Relaxed surfaces of Zr5Sb3Se (P63/mcm)

Miller indices refer to the conventional cell with roughly a = 8.6 Å, c = 6.1 Å. A slab's termination, or an adsorbate's site, needn't be the most stable one. Unless it was free, the lattice is the bulk crystal's, which may come from another functional.

A (10-11) slab (18 Sb, 6 Se and 30 Zr atoms), relaxed in r2SCAN+rVV10 with the first 18 atoms held:
54
Lattice="8.5338 0 0 4.2669 9.5752 0 0 0 28.4782" pbc="T T F"
Sb 1.684 2.588 12.199
Zr 8.534 0.068 12.303
Sb 3.367 6.774 12.694
Zr 6.29 6.774 12.694
Zr 4.267 3.905 13.086
Sb 5.951 1.385 13.19
Zr 3.145 0.634 13.809
Zr 9.656 5.274 13.93
Se 8.534 7.742 13.869
Sb 6.85 4.523 14.549
Zr 8.534 2.003 14.652
Sb 5.166 8.709 15.044
Zr 10.777 8.709 15.044
Zr 4.267 5.84 15.435
Sb 2.583 3.321 15.539
Se 4.267 0.102 16.219
Zr 5.389 2.569 16.158
Zr 7.412 7.21 16.279
Sb 5.896 8.359 7.544
Sb 3.415 2.884 7.917
Zr 4.314 5.854 7.871
Zr 4.151 0.007 8.529
Zr 6.23 3.131 8.532
Se 8.666 3.95 8.522
Sb 10.286 7.217 8.455
Zr 7.366 6.358 9.19
Zr 1.161 1.522 9.355
Sb 6.894 0.666 9.731
Zr 4.301 7.759 10.048
Zr 2.217 4.773 10.165
Sb 5.141 4.933 10.509
Zr 4.27 1.968 10.773
Sb 6.864 9.062 10.93
Zr 7.445 3.256 11.369
Zr 9.702 8.263 11.41
Se 8.565 5.71 11.456
Zr 8.557 3.927 17.002
Sb 10.257 6.456 16.959
Sb 7.631 1.069 17.348
Zr 2.02 1.029 17.412
Sb 5.952 5.234 17.807
Zr 4.311 7.786 17.787
Se 4.259 2.141 18.483
Zr 9.679 9.13 18.591
Zr 3.15 4.597 18.855
Zr 8.501 5.927 19.282
Zr 6.463 3.009 19.59
Sb 6.888 8.426 19.697
Zr 8.505 0.219 19.967
Sb 9.295 3.141 20.042
Sb 11.137 7.291 20.379
Zr 5.249 6.119 20.465
Zr 3.097 1.594 20.618
Se 4.494 3.78 21.434

A (11-22) slab (30 Sb, 10 Se and 50 Zr atoms), relaxed in r2SCAN+rVV10:
90
Lattice="10.4829 0 0 0 14.781 0 0 0 26.3455" pbc="T T F"
Se 3.888 0 7.065
Sb 7.404 0 7.623
Se 8.875 7.391 7.702
Sb 6.432 4.479 7.855
Sb 6.432 10.302 7.855
Zr 2.132 1.741 8.131
Zr 2.132 13.04 8.131
Sb 0.602 4.346 8.172
Sb 0.602 10.435 8.172
Zr 8.721 2.507 8.342
Zr 8.721 12.274 8.342
Zr 3.529 4.806 8.405
Zr 0.982 7.391 8.417
Zr 3.529 9.975 8.405
Zr 6.38 7.391 8.544
Zr 5.263 1.884 8.764
Zr 5.263 12.897 8.764
Sb 0.01 0 8.868
Zr 8.735 5.453 9.775
Sb 3.698 7.391 9.788
Zr 8.735 9.328 9.775
Se 5.263 0 10.617
Sb 3.144 2.912 10.582
Sb 3.144 11.869 10.582
Zr 8.112 0 10.66
Zr 0.075 2.467 10.705
Zr 5.329 4.958 10.729
Se 10.392 7.391 10.733
Zr 5.329 9.823 10.729
Zr 0.075 12.314 10.705
Zr 2.594 0 10.771
Sb 7.566 2.953 10.964
Sb 7.566 11.828 10.964
Zr 1.857 5.469 11.253
Zr 1.857 9.312 11.253
Sb 7.009 7.391 11.418
Sb 0.201 0 12.424
Zr 5.279 1.965 12.599
Zr 5.279 12.816 12.599
Sb 10.06 4.509 12.858
Sb 10.06 10.272 12.858
Zr 4.538 7.391 13.043
Se 7.071 0 13.173
Zr 1.83 2.489 13.173
Zr 7.071 4.925 13.173
Se 1.83 7.391 13.173
Zr 7.071 9.856 13.173
Zr 1.83 12.292 13.173
Zr 9.604 7.391 13.302
Sb 4.083 4.509 13.488
Sb 4.083 10.272 13.488
Zr 8.864 1.965 13.746
Zr 8.864 12.816 13.746
Sb 3.459 0 13.921
Sb 7.134 7.391 14.927
Zr 1.803 5.469 15.092
Zr 1.803 9.312 15.092
Sb 6.577 2.953 15.382
Sb 6.577 11.828 15.382
Zr 1.066 0 15.574
Zr 3.585 2.467 15.641
Zr 8.814 4.958 15.616
Se 3.751 7.391 15.613
Zr 8.814 9.823 15.616
Zr 3.585 12.314 15.641
Zr 6.031 0 15.686
Se 8.88 0 15.728
Sb 0.516 2.912 15.763
Sb 0.516 11.869 15.763
Zr 5.408 5.453 16.571
Sb 10.445 7.391 16.557
Zr 5.408 9.328 16.571
Sb 3.65 0 17.478
Zr 8.88 1.884 17.581
Zr 8.88 12.897 17.581
Zr 7.763 7.391 17.801
Zr 0.131 4.806 17.941
Zr 2.678 7.391 17.928
Zr 0.131 9.975 17.941
Zr 5.422 2.507 18.004
Zr 5.422 12.274 18.004
Zr 1.528 1.741 18.215
Sb 3.058 4.346 18.173
Sb 3.058 10.435 18.173
Zr 1.528 13.04 18.215
Sb 7.711 4.479 18.49
Sb 7.711 10.302 18.49
Se 5.267 7.391 18.644
Sb 6.739 0 18.723
Se 10.254 0 19.28

A (0001) slab (24 Sb, 8 Se and 40 Zr atoms), relaxed in r2SCAN+rVV10:
72
Lattice="8.5338 0 0 0 14.781 0 0 0 27.1761" pbc="T T F"
Se 4.327 7.387 7.41
Zr 0.052 4.935 7.84
Zr 4.199 12.307 7.835
Sb 3.202 0.08 8.762
Sb 6.789 2.889 8.829
Sb 2.692 4.457 8.836
Sb 7.737 7.469 8.845
Sb 2.526 10.225 8.83
Sb 6.879 11.836 8.81
Zr 5.466 5.575 9.181
Zr 2.15 7.309 9.186
Zr 5.315 9.296 9.166
Zr 1.213 12.705 9.348
Zr 6.034 14.685 9.334
Zr 1.103 2.144 9.367
Se 8.462 -0.001 10.277
Zr 4.253 2.452 10.449
Zr 0.001 9.859 10.459
Zr 0.002 4.968 10.637
Zr 4.255 12.276 10.619
Se 4.311 7.398 10.713
Zr 2.205 0.011 11.888
Zr 7.363 1.951 11.906
Zr 7.39 12.818 11.908
Sb 5.091 0.008 12.094
Sb 1.705 2.943 12.098
Sb 5.929 4.472 12.063
Sb 0.942 7.432 12.055
Sb 5.985 10.281 12.062
Sb 1.668 11.826 12.099
Zr 3.149 5.465 12.201
Zr 6.559 7.381 12.181
Zr 3.18 9.34 12.195
Se 8.501 0.007 13.394
Zr 4.269 2.461 13.574
Zr 8.532 4.93 13.602
Zr 0.002 9.857 13.577
Zr 4.265 12.315 13.6
Se 4.3 7.384 13.782
Zr 6.242 0.01 14.995
Zr 1.118 1.925 14.976
Zr 1.087 12.831 14.981
Sb 6.872 2.919 15.113
Sb 2.562 4.448 15.078
Sb 7.71 7.383 15.082
Sb 2.599 10.345 15.077
Sb 6.815 11.89 15.114
Sb 3.325 14.74 15.121
Zr 5.438 5.439 15.27
Zr 2.062 7.38 15.288
Zr 5.411 9.354 15.268
Zr 4.264 2.423 16.539
Se 8.489 14.774 16.463
Zr 0.012 9.896 16.557
Zr 0.014 4.939 16.727
Zr 4.266 12.313 16.717
Se 4.339 7.391 16.899
Zr 3.164 5.246 17.809
Zr 6.767 7.486 17.842
Zr 3.054 9.466 17.828
Zr 2.117 0.082 17.99
Zr 7.335 1.815 17.995
Zr 7.486 12.876 18.01
Sb 1.575 2.934 18.34
Sb 6.012 4.502 18.348
Sb 1.741 11.947 18.346
Sb 5.064 14.703 18.331
Sb 1.065 7.311 18.414
Sb 5.921 10.335 18.366
Zr 4.215 2.455 19.336
Zr 0.068 9.865 19.341
Se 8.473 0.004 19.766

A (10-12) slab (24 Sb, 8 Se and 40 Zr atoms), relaxed in r2SCAN+rVV10:
72
Lattice="8.5338 0 0 0 15.9857 0 0 0 26.2585" pbc="T T F"
Sb 3.344 1.724 7.542
Zr 6.186 1.772 8.093
Zr 0.056 12.686 8.187
Zr 4.304 4.56 8.257
Se 0.064 2.635 8.354
Sb 6.851 14.949 8.38
Sb 5.985 6.994 8.512
Se 4.323 10.514 8.486
Zr 1.058 0.157 8.628
Zr 3.339 8.145 8.749
Sb 1.732 5.719 9.037
Sb 2.608 13.655 8.991
Zr 7.322 4.669 9.666
Zr 5.417 12.706 9.75
Zr 4.28 15.972 9.841
Zr 0.044 7.99 9.855
Sb 7.692 10.81 10.117
Zr 2.203 2.949 10.153
Zr 2.101 10.947 10.222
Sb 5.115 2.908 10.53
Zr 7.449 1.065 10.77
Zr 5.384 9.103 10.838
Zr 0.004 13.757 10.802
Zr 4.264 5.794 10.884
Sb 1.724 0.258 11.474
Sb 2.596 8.28 11.55
Se 0.002 3.382 11.659
Se 4.261 11.398 11.751
Sb 6.848 6.771 12.007
Sb 5.964 14.772 11.977
Zr 1.132 5.85 12.311
Zr 3.16 13.845 12.393
Zr 8.507 9.219 12.615
Zr 4.258 1.196 12.735
Zr 6.28 4.049 13.146
Sb 0.939 12.03 13.054
Zr 6.52 12.059 13.112
Sb 3.328 4.078 13.204
Zr 0.009 14.911 13.524
Zr 4.294 6.889 13.643
Zr 1.107 2.263 13.866
Zr 3.135 10.258 13.948
Sb 6.837 1.336 14.281
Sb 5.953 9.337 14.252
Se 0.006 4.71 14.508
Se 4.265 12.726 14.6
Sb 1.671 7.827 14.708
Sb 2.543 15.85 14.785
Zr 7.417 7.005 15.42
Zr 0.003 10.314 15.375
Zr 4.263 2.351 15.457
Zr 5.351 15.043 15.489
Sb 7.685 13.2 15.728
Zr 2.166 5.161 16.037
Sb 5.109 5.298 16.142
Zr 2.064 13.159 16.106
Zr 8.521 0.136 16.417
Zr 4.223 8.118 16.403
Zr 7.383 3.402 16.509
Zr 5.479 11.439 16.593
Sb 2.535 10.389 17.222
Sb 1.658 2.453 17.268
Zr 0.928 7.963 17.51
Zr 3.209 15.951 17.63
Sb 6.816 9.114 17.746
Se 8.478 5.594 17.773
Sb 5.95 1.159 17.878
Se 4.203 13.473 17.904
Zr 8.497 11.548 18.002
Zr 4.211 3.422 18.071
Zr 6.615 14.336 18.165
Sb 0.922 14.384 18.716

A (30-34) slab (48 Sb, 16 Se and 80 Zr atoms), relaxed in r2SCAN+rVV10:
144
Lattice="8.5338 0 0 0 34.749 0 0 0 24.6111" pbc="T T F"
Se 0.025 1.688 7.332
Se 8.509 19.063 7.332
Sb 6.925 4.959 7.56
Sb 1.609 22.333 7.56
Sb 0.831 10.237 7.667
Sb 7.703 27.611 7.667
Sb 6.784 15.606 7.92
Sb 1.75 32.981 7.92
Zr 8.43 7.444 8.013
Zr 0.897 16.757 8.008
Zr 0.104 24.818 8.013
Zr 7.637 34.132 8.008
Zr 8.449 13.162 8.077
Zr 0.085 30.537 8.077
Zr 6.56 10.409 8.335
Zr 1.974 27.783 8.335
Zr 1.082 3.966 8.353
Zr 7.452 21.34 8.353
Se 4.145 11.315 8.469
Se 4.389 28.689 8.469
Sb 3.512 2.233 8.672
Sb 2.508 14.424 8.668
Sb 5.022 19.608 8.672
Sb 6.025 31.799 8.668
Zr 6.413 2.381 9.032
Zr 4.313 5.04 9.045
Zr 2.121 19.755 9.032
Zr 4.221 22.414 9.045
Sb 5.745 7.79 9.1
Zr 3.071 8.946 9.125
Zr 4.2 16.822 9.095
Sb 2.789 25.164 9.1
Zr 5.463 26.321 9.125
Zr 4.334 34.196 9.095
Zr 5.437 13.513 9.462
Zr 3.096 30.887 9.462
Zr 1.164 0.721 9.853
Sb 1.781 6.436 9.888
Zr 7.37 18.096 9.853
Sb 6.753 23.81 9.888
Zr 2.003 11.872 10.224
Zr 6.53 29.246 10.224
Zr 8.508 8.998 10.441
Zr 0.026 26.372 10.441
Se 8.507 3.1 10.471
Zr 8.509 14.819 10.456
Se 0.027 20.475 10.471
Zr 0.025 32.193 10.456
Zr 7.389 5.75 10.606
Sb 7.631 11.909 10.568
Zr 1.145 23.125 10.606
Sb 0.903 29.284 10.568
Sb 6.899 0.009 10.738
Sb 1.635 17.384 10.738
Zr 5.253 10.172 11.09
Zr 3.281 27.546 11.09
Sb 5.941 15.978 11.415
Sb 2.593 33.353 11.415
Zr 4.217 6.878 11.549
Zr 4.317 24.252 11.549
Zr 4.229 1.141 11.586
Sb 5.173 3.991 11.609
Se 4.193 12.571 11.624
Zr 4.305 18.515 11.586
Sb 3.361 21.365 11.609
Se 4.341 29.945 11.624
Zr 2.212 4.036 11.664
Zr 6.322 21.41 11.664
Zr 3.118 15.123 11.817
Zr 5.416 32.498 11.817
Sb 2.475 9.411 12.019
Sb 6.058 26.785 12.019
Sb 6.742 8.076 12.592
Sb 1.791 25.451 12.592
Zr 7.385 2.364 12.794
Zr 1.149 19.738 12.794
Zr 6.479 13.451 12.947
Zr 2.055 30.826 12.947
Se 8.459 4.916 12.987
Sb 0.906 13.496 13.002
Zr 8.496 16.346 13.025
Se 0.074 22.291 12.987
Sb 7.628 30.871 13.002
Zr 0.038 33.721 13.025
Zr 8.484 10.609 13.062
Zr 0.05 27.984 13.062
Sb 1.674 1.509 13.196
Sb 6.86 18.883 13.196
Zr 0.986 7.315 13.521
Zr 7.548 24.69 13.521
Sb 5.901 0.103 13.873
Sb 2.632 17.478 13.873
Sb 3.364 5.578 14.043
Zr 3.122 11.737 14.006
Sb 5.17 22.952 14.043
Zr 5.412 29.111 14.006
Se 4.24 14.387 14.14
Se 4.294 31.761 14.14
Zr 4.242 2.668 14.155
Zr 4.241 8.489 14.17
Zr 4.292 20.043 14.155
Zr 4.293 25.864 14.17
Zr 6.27 5.615 14.387
Zr 2.264 22.99 14.387
Sb 6.047 11.051 14.723
Sb 2.486 28.426 14.723
Zr 5.431 16.765 14.758
Zr 3.103 34.14 14.758
Zr 1.17 3.974 15.149
Zr 7.363 21.349 15.149
Zr 8.467 0.665 15.516
Zr 7.338 8.541 15.486
Sb 1.478 9.697 15.511
Zr 0.067 18.04 15.516
Zr 1.196 25.916 15.486
Sb 7.056 27.072 15.511
Zr 0.046 12.447 15.566
Zr 2.146 15.106 15.579
Zr 8.488 29.822 15.566
Zr 6.388 32.481 15.579
Sb 6.775 3.063 15.943
Sb 7.779 15.254 15.939
Sb 1.758 20.437 15.943
Sb 0.755 32.628 15.939
Se 8.412 6.172 16.142
Se 0.122 23.547 16.142
Zr 2.293 7.078 16.276
Zr 5.349 13.521 16.258
Zr 6.241 24.453 16.276
Zr 3.185 30.896 16.258
Zr 4.182 4.325 16.534
Zr 4.352 21.699 16.534
Zr 5.164 0.73 16.603
Zr 4.163 10.043 16.598
Zr 3.37 18.104 16.603
Zr 4.371 27.418 16.598
Sb 2.517 1.881 16.691
Sb 6.017 19.255 16.691
Sb 5.098 7.25 16.944
Sb 3.436 24.625 16.944
Sb 2.658 12.528 17.051
Sb 5.875 29.903 17.051
Se 4.292 15.799 17.279
Se 4.242 33.174 17.279
